Relaxed structures: AgIn4AlSe8

In AgIn4AlSe8, every In atom was replaced by Sc, Ga or Tl. Each began in the structure of AgIn4AlSe8, and the atoms and the lattice relaxed within its symmetry.

AgIn4AlSe8 (P-42m), relaxed in optB86b-vdW (VASP):
{"group": "P-42m", "cell": {"a": 5.829, "c": 11.485}, "sites": [["Ag", "1a", 0, 0, 0], ["Al", "1b", 0.5, 0.5, 0.5], ["In", "4m", 0, 0.5, 0.2513], ["Se", "4n", 0.2392, 0.2392, 0.4006], ["Se", "4n", 0.2763, 0.2763, 0.8834]]}

AgIn4AlSe8 (P-42m), relaxed in optPBE-vdW (VASP):
{"group": "P-42m", "cell": {"a": 5.912, "c": 11.743}, "sites": [["Ag", "1a", 0, 0, 0], ["Al", "1b", 0.5, 0.5, 0.5], ["In", "4m", 0, 0.5, 0.2534], ["Se", "4n", 0.2429, 0.2429, 0.4004], ["Se", "4n", 0.2726, 0.2726, 0.8788]]}

AgIn4AlSe8 (P-42m), relaxed in r2SCAN+SOC (our DFT code):
{"group": "P-42m", "cell": {"a": 5.837, "c": 11.696}, "sites": [["Ag", "1a", 0, 0, 0], ["Al", "1b", 0.5, 0.5, 0.5], ["In", "4m", 0, 0.5, 0.2547], ["Se", "4n", 0.2453, 0.2453, 0.3988], ["Se", "4n", 0.2678, 0.2678, 0.8748]]}

AgIn4AlSe8 (P-42m), relaxed in CAM-B3LYP (our DFT code):
{"group": "P-42m", "cell": {"a": 5.868, "c": 11.963}, "sites": [["Ag", "1a", 0, 0, 0], ["Al", "1b", 0.5, 0.5, 0.5], ["In", "4m", 0, 0.5, 0.2589], ["Se", "4n", 0.2506, 0.2506, 0.3978], ["Se", "4n", 0.2608, 0.2608, 0.8654]]}

AgIn4AlSe8 (P-42m), relaxed in HSE06 (our DFT code):
{"group": "P-42m", "cell": {"a": 5.844, "c": 11.808}, "sites": [["Ag", "1a", 0, 0, 0], ["Al", "1b", 0.5, 0.5, 0.5], ["In", "4m", 0, 0.5, 0.2572], ["Se", "4n", 0.2464, 0.2464, 0.3992], ["Se", "4n", 0.2652, 0.2652, 0.8704]]}

AgIn4AlSe8 (P-42m), relaxed in optB88-vdW (CP2K):
{"group": "P-42m", "cell": {"a": 5.887, "c": 11.677}, "sites": [["Ag", "1a", 0, 0, 0], ["Al", "1b", 0.5, 0.5, 0.5], ["In", "4m", 0, 0.5, 0.253], ["Se", "4n", 0.2412, 0.2412, 0.4016], ["Se", "4n", 0.2763, 0.2763, 0.8807]]}

AgSc4AlSe8 (P-42m), relaxed in r2SCAN+SOC (our DFT code):
{"group": "P-42m", "cell": {"a": 5.983, "c": 11.326}, "sites": [["Ag", "1a", 0, 0, 0], ["Al", "1b", 0.5, 0.5, 0.5], ["Sc", "4m", 0, 0.5, 0.2534], ["Se", "4n", 0.2557, 0.2557, 0.3916], ["Se", "4n", 0.2591, 0.2591, 0.8679]]}

AgSc4AlSe8 (P-42m), relaxed in CAM-B3LYP (our DFT code):
{"group": "P-42m", "cell": {"a": 6.022, "c": 11.697}, "sites": [["Ag", "1a", 0, 0, 0], ["Al", "1b", 0.5, 0.5, 0.5], ["Sc", "4m", 0, 0.5, 0.2589], ["Se", "4n", 0.2489, 0.2489, 0.8563], ["Se", "4n", 0.2612, 0.2612, 0.3917]]}

AgGa4AlSe8 (P-42m), relaxed in PBEsol (our DFT code):
{"group": "P-42m", "cell": {"a": 5.448, "c": 11.406}, "sites": [["Ag", "1a", 0, 0, 0], ["Al", "1b", 0.5, 0.5, 0.5], ["Ga", "4m", 0, 0.5, 0.2544], ["Se", "4n", 0.231, 0.231, 0.3909], ["Se", "4n", 0.2738, 0.2738, 0.8687]]}

AgGa4AlSe8 (P-42m), relaxed in r2SCAN+SOC (our DFT code):
{"group": "P-42m", "cell": {"a": 5.479, "c": 11.682}, "sites": [["Ag", "1a", 0, 0, 0], ["Al", "1b", 0.5, 0.5, 0.5], ["Ga", "4m", 0, 0.5, 0.2574], ["Se", "4n", 0.2365, 0.2365, 0.3901], ["Se", "4n", 0.2679, 0.2679, 0.8615]]}

AgGa4AlSe8 (P-42m), relaxed in CAM-B3LYP (our DFT code):
{"group": "P-42m", "cell": {"a": 5.505, "c": 11.907}, "sites": [["Ag", "1a", 0, 0, 0], ["Al", "1b", 0.5, 0.5, 0.5], ["Ga", "4m", 0, 0.5, 0.2608], ["Se", "4n", 0.2411, 0.2411, 0.3901], ["Se", "4n", 0.2627, 0.2627, 0.8545]]}

AgTl4AlSe8 (P-42m), relaxed in PBEsol (our DFT code):
{"group": "P-42m", "cell": {"a": 5.914, "c": 11.292}, "sites": [["Ag", "1a", 0, 0, 0], ["Al", "1b", 0.5, 0.5, 0.5], ["Se", "4n", 0.2414, 0.2414, 0.4043], ["Se", "4n", 0.2746, 0.2746, 0.893], ["Tl", "4m", 0, 0.5, 0.2489]]}

AgTl4AlSe8 (P-42m), relaxed in optB86b-vdW (VASP):
{"group": "P-42m", "cell": {"a": 5.965, "c": 11.361}, "sites": [["Ag", "1a", 0, 0, 0], ["Al", "1b", 0.5, 0.5, 0.5], ["Se", "4n", 0.2412, 0.2412, 0.4053], ["Se", "4n", 0.2775, 0.2775, 0.8944], ["Tl", "4m", 0, 0.5, 0.2484]]}

AgTl4AlSe8 (P-42m), relaxed in optPBE-vdW (VASP):
{"group": "P-42m", "cell": {"a": 6.067, "c": 11.617}, "sites": [["Ag", "1a", 0, 0, 0], ["Al", "1b", 0.5, 0.5, 0.5], ["Se", "4n", 0.2457, 0.2457, 0.405], ["Se", "4n", 0.2736, 0.2736, 0.8904], ["Tl", "4m", 0, 0.5, 0.2501]]}

AgTl4AlSe8 (P-42m), relaxed in r2SCAN+SOC (our DFT code):
{"group": "P-42m", "cell": {"a": 5.957, "c": 11.586}, "sites": [["Ag", "1a", 0, 0, 0], ["Al", "1b", 0.5, 0.5, 0.5], ["Se", "4n", 0.2469, 0.2469, 0.4024], ["Se", "4n", 0.2692, 0.2692, 0.8839], ["Tl", "4m", 0, 0.5, 0.2519]]}

AgTl4AlSe8 (P-42m), relaxed in CAM-B3LYP (our DFT code):
{"group": "P-42m", "cell": {"a": 5.981, "c": 11.914}, "sites": [["Ag", "1a", 0, 0, 0], ["Al", "1b", 0.5, 0.5, 0.5], ["Se", "4n", 0.2524, 0.2524, 0.4007], ["Se", "4n", 0.2621, 0.2621, 0.872], ["Tl", "4m", 0, 0.5, 0.2569]]}

AgTl4AlSe8 (P-42m), relaxed in HSE06 (our DFT code):
{"group": "P-42m", "cell": {"a": 5.966, "c": 11.717}, "sites": [["Ag", "1a", 0, 0, 0], ["Al", "1b", 0.5, 0.5, 0.5], ["Se", "4n", 0.2485, 0.2485, 0.4023], ["Se", "4n", 0.2663, 0.2663, 0.8782], ["Tl", "4m", 0, 0.5, 0.2547]]}

AgTl4AlSe8 (P-42m), relaxed in optB88-vdW (CP2K):
{"group": "P-42m", "cell": {"a": 6.045, "c": 11.552}, "sites": [["Ag", "1a", 0, 0, 0], ["Al", "1b", 0.5, 0.5, 0.5], ["Se", "4n", 0.2439, 0.2439, 0.4067], ["Se", "4n", 0.2774, 0.2774, 0.8924], ["Tl", "4m", 0, 0.5, 0.2499]]}

AgTl4AlSe8 (P-42m), held on the lattice of AgIn4AlSe8, relaxed in r2SCAN (our DFT code):
{"group": "P-42m", "cell": {"a": 5.838, "c": 11.698}, "sites": [["Ag", "1a", 0, 0, 0], ["Al", "1b", 0.5, 0.5, 0.5], ["Se", "4n", 0.2429, 0.2429, 0.4029], ["Se", "4n", 0.274, 0.274, 0.8868], ["Tl", "4m", 0, 0.5, 0.2509]]}

AgTl4AlSe8 (P-42m), held on the lattice of AgIn4AlSe8, relaxed in PBEsol (our DFT code):
{"group": "P-42m", "cell": {"a": 5.784, "c": 11.413}, "sites": [["Ag", "1a", 0, 0, 0], ["Al", "1b", 0.5, 0.5, 0.5], ["Se", "4n", 0.2366, 0.2366, 0.4045], ["Se", "4n", 0.2797, 0.2797, 0.8947], ["Tl", "4m", 0, 0.5, 0.2483]]}

AgTl4AlSe8 (P-42m), held on the lattice of AgIn4AlSe8, relaxed in r2SCAN+SOC (our DFT code):
{"group": "P-42m", "cell": {"a": 5.837, "c": 11.696}, "sites": [["Ag", "1a", 0, 0, 0], ["Al", "1b", 0.5, 0.5, 0.5], ["Se", "4n", 0.2429, 0.2429, 0.4025], ["Se", "4n", 0.2735, 0.2735, 0.8856], ["Tl", "4m", 0, 0.5, 0.2513]]}

AgTl4AlSe8 (P-42m), held on the lattice of AgIn4AlSe8, relaxed in CAM-B3LYP (our DFT code):
{"group": "P-42m", "cell": {"a": 5.867, "c": 11.965}, "sites": [["Ag", "1a", 0, 0, 0], ["Al", "1b", 0.5, 0.5, 0.5], ["Se", "4n", 0.2484, 0.2484, 0.4008], ["Se", "4n", 0.2669, 0.2669, 0.8749], ["Tl", "4m", 0, 0.5, 0.2557]]}

AgTl4AlSe8 (P-42m), held on the lattice of AgIn4AlSe8, relaxed in HSE06 (our DFT code):
{"group": "P-42m", "cell": {"a": 5.845, "c": 11.81}, "sites": [["Ag", "1a", 0, 0, 0], ["Al", "1b", 0.5, 0.5, 0.5], ["Se", "4n", 0.2443, 0.2443, 0.4024], ["Se", "4n", 0.2711, 0.2711, 0.8806], ["Tl", "4m", 0, 0.5, 0.2537]]}
